Relaxed surfaces of MnNi2Ba2 (P-3m1)

Miller indices refer to the conventional cell with roughly a = 4.2 Å, c = 9.3 Å. A slab's termination, or an adsorbate's site, needn't be the most stable one. Unless it was free, the lattice is the bulk crystal's, which may come from another functional.

A (0001) slab (8 Ba, 4 Mn and 8 Ni atoms), relaxed in r2SCAN+rVV10:
20
Lattice="4.204 0 0 0 7.3978 0 0 0 30.164" pbc="T T F"
Ba 2.102 0.779 7.941
Ba 0 4.478 7.941
Ni 0 1.989 10.056
Ni 2.102 5.688 10.056
Mn 2.102 3.242 10.467
Mn 0 6.941 10.467
Ni 2.102 0.793 10.864
Ni 0 4.492 10.864
Ba 0 1.986 13.019
Ba 2.102 5.685 13.019
Ba 2.102 0.421 17.145
Ba 0 4.12 17.145
Ni 0 1.615 19.3
Ni 2.102 5.314 19.3
Mn 2.102 2.864 19.697
Mn 0 6.563 19.697
Ni 2.102 0.419 20.108
Ni 0 4.118 20.108
Ba 0 1.628 22.223
Ba 2.102 5.327 22.223
